Relaxed surfaces of OSc2 (Pn-3m)

Miller indices refer to the conventional cell with roughly a = 4.8 Å. A slab's termination, or an adsorbate's site, needn't be the most stable one. Unless it was free, the lattice is the bulk crystal's, which may come from another functional.

A (111) slab (10 O and 20 Sc atoms), relaxed in r2SCAN+rVV10:
30
Lattice="6.7846 0 0 3.3923 5.8756 0 0 0 27.3641" pbc="T T F"
O 0 0 7.394
O 3.392 1.959 7.595
Sc 1.669 0.963 8.024
Sc 5.116 0.963 8.024
Sc 3.392 3.949 8.024
Sc 6.785 3.917 8.41
O 6.785 3.917 10.34
Sc 6.785 1.94 10.883
Sc 5.072 4.906 10.883
Sc 8.497 4.906 10.883
Sc 3.392 1.959 10.955
O 0 0 11.581
O 3.392 1.959 12.966
Sc 0 0 13.682
Sc 3.392 0 13.682
Sc 1.696 2.938 13.682
Sc 5.088 2.938 13.682
O 6.785 3.917 14.398
O 0 0 15.784
Sc 6.785 3.917 16.409
Sc 1.68 0.97 16.481
Sc 5.105 0.97 16.481
Sc 3.392 3.936 16.481
O 3.392 1.959 17.024
Sc 3.392 1.959 18.955
Sc 6.785 1.927 19.34
Sc 5.061 4.912 19.34
Sc 8.508 4.912 19.34
O 6.785 3.917 19.769
O 0 0 19.97

A (221) slab (28 O and 56 Sc atoms), relaxed in r2SCAN+rVV10:
84
Lattice="6.7846 0 0 0 20.3538 0 0 0 26.094" pbc="T T F"
O 3.392 18.791 7.425
Sc 3.392 0.366 7.532
Sc 0 0.619 7.597
O 0 16.887 7.718
O 3.392 6.938 7.937
Sc 1.626 18.014 8.132
Sc 5.159 18.014 8.132
Sc 1.657 7.865 8.416
Sc 5.128 7.865 8.416
O 0 8.985 8.701
Sc 0 15.264 8.929
Sc 3.392 5.173 8.997
O 0 13.226 9.039
Sc 0 5.131 9.255
O 0 1.263 9.394
Sc 3.392 15.361 9.351
O 3.392 11.332 9.488
Sc 1.737 12.447 9.746
Sc 5.048 12.447 9.746
Sc 1.745 2.247 9.865
Sc 5.04 2.247 9.865
O 3.392 3.45 10.139
Sc 0 19.806 10.54
Sc 0 9.609 10.685
Sc 3.392 9.659 10.655
Sc 3.392 19.85 10.687
O 0 5.673 11.149
O 3.392 15.922 11.222
Sc 1.652 16.998 11.397
Sc 5.133 16.998 11.397
Sc 1.722 6.807 11.456
Sc 5.063 6.807 11.456
O 0 18.173 11.812
O 3.392 7.95 11.891
Sc 3.392 3.963 12.23
Sc 3.392 14.109 12.205
Sc 0 3.926 12.262
Sc 0 14.151 12.282
O 3.392 20.341 12.619
O 0 10.167 12.712
Sc 1.696 1.131 13.047
Sc 5.088 1.131 13.047
Sc 1.696 11.308 13.047
Sc 5.088 11.308 13.047
O 3.392 12.448 13.382
O 0 2.274 13.475
Sc 3.392 8.465 13.812
Sc 3.392 18.689 13.832
Sc 0 8.507 13.889
Sc 0 18.652 13.864
O 0 14.665 14.203
O 3.392 4.442 14.282
Sc 1.671 15.808 14.638
Sc 5.114 15.808 14.638
Sc 1.741 5.618 14.697
Sc 5.044 5.618 14.697
O 0 6.694 14.872
O 3.392 16.942 14.945
Sc 0 2.765 15.407
Sc 0 12.956 15.439
Sc 3.392 13.006 15.409
Sc 3.392 2.809 15.554
O 0 19.165 15.955
Sc 1.648 0.014 16.229
Sc 5.137 0.014 16.229
Sc 1.655 10.169 16.348
Sc 5.129 10.169 16.348
O 0 11.283 16.606
O 3.392 0.998 16.7
Sc 0 7.254 16.743
Sc 3.392 17.484 16.839
O 3.392 9.389 17.055
Sc 0 17.443 17.097
Sc 3.392 7.351 17.165
O 3.392 13.631 17.393
Sc 1.736 14.75 17.678
Sc 5.049 14.75 17.678
Sc 1.766 4.601 17.962
Sc 5.018 4.601 17.962
O 0 15.677 18.157
O 3.392 5.728 18.376
Sc 3.392 1.643 18.497
Sc 0 1.896 18.562
O 0 3.824 18.669

A (100) slab (6 O and 12 Sc atoms), relaxed in r2SCAN+rVV10 with the first 6 atoms held:
18
Lattice="4.7974 0 0 0 4.7974 0 0 0 28.0929" pbc="T T F"
O 2.399 2.399 12.247
Sc 3.598 1.199 13.447
Sc 1.199 3.598 13.447
O 0 0 14.646
Sc 1.199 1.199 15.846
Sc 3.598 3.598 15.846
Sc 3.617 1.181 8.632
Sc 1.179 3.619 8.633
O 2.398 2.399 9.592
O 4.796 0.001 9.701
Sc 1.247 1.248 10.944
Sc 3.55 3.551 10.944
O 2.399 2.399 17.009
Sc 3.565 1.232 18.271
Sc 1.232 3.565 18.271
O 0 0 19.469
Sc 1.175 1.175 20.506
Sc 3.622 3.622 20.506

A (211) slab (24 O and 48 Sc atoms), relaxed in r2SCAN+rVV10 with the first 24 atoms held:
72
Lattice="10.7274 0 0 2.1455 10.5107 0 0 0 25.672" pbc="T T F"
O 5.364 0 11.367
Sc 1.609 1.314 11.367
O 8.582 2.628 11.367
Sc 10.191 3.941 11.367
O 1.073 5.255 11.367
Sc 8.046 6.569 11.367
O 4.291 7.883 11.367
Sc 5.9 9.197 11.367
Sc 4.827 1.752 12.346
Sc 2.682 4.379 12.346
Sc 11.264 7.007 12.346
Sc 9.118 9.635 12.346
O 1.073 0.876 13.326
Sc 8.046 2.19 13.326
O 4.291 3.504 13.326
Sc 5.9 4.817 13.326
O 7.509 6.131 13.326
Sc 3.755 7.445 13.326
O 10.727 8.759 13.326
Sc 12.336 10.073 13.326
Sc 2.682 0 14.305
Sc 0.536 2.628 14.305
Sc 9.118 5.255 14.305
Sc 6.973 7.883 14.305
Sc 8.191 2.308 7.401
O 9.688 3.531 7.443
Sc 3.9 7.564 7.401
O 5.398 8.787 7.443
Sc 5.93 4.842 7.543
Sc 12.366 10.097 7.543
Sc 11.248 2.64 8.396
Sc 9.127 5.238 8.396
Sc 6.957 7.895 8.396
Sc 4.836 10.493 8.396
O 7.439 1.695 9.154
O 2.192 1.79 9.218
O 3.148 6.95 9.154
O 8.628 7.045 9.218
O 5.303 4.33 9.28
O 11.739 9.585 9.28
Sc 5.89 0.43 9.518
Sc 3.728 3.044 9.516
Sc 1.599 5.685 9.518
Sc 10.165 8.299 9.516
Sc 9.062 0.912 10.297
Sc 6.997 3.441 10.297
Sc 4.771 6.168 10.297
Sc 2.706 8.696 10.297
Sc 3.748 3.06 15.192
O 10.685 4.345 15.212
Sc 10.185 8.316 15.192
O 6.394 9.6 15.212
O 7.508 1.751 15.324
O 3.217 7.006 15.324
Sc 5.889 0.429 15.388
Sc 1.598 5.684 15.388
Sc 9.05 0.773 16.347
Sc 6.858 3.457 16.347
Sc 4.759 6.029 16.347
Sc 2.567 8.712 16.347
Sc 10.23 3.974 17.069
Sc 5.939 9.229 17.069
Sc 1.502 1.226 17.249
O 6.42 5.242 17.22
Sc 7.938 6.481 17.249
O 12.856 10.497 17.22
Sc 4.619 1.6 18.115
Sc 2.491 4.206 18.115
Sc 11.055 6.855 18.115
Sc 8.927 9.461 18.115
O 2.821 2.303 18.467
O 9.258 7.559 18.467
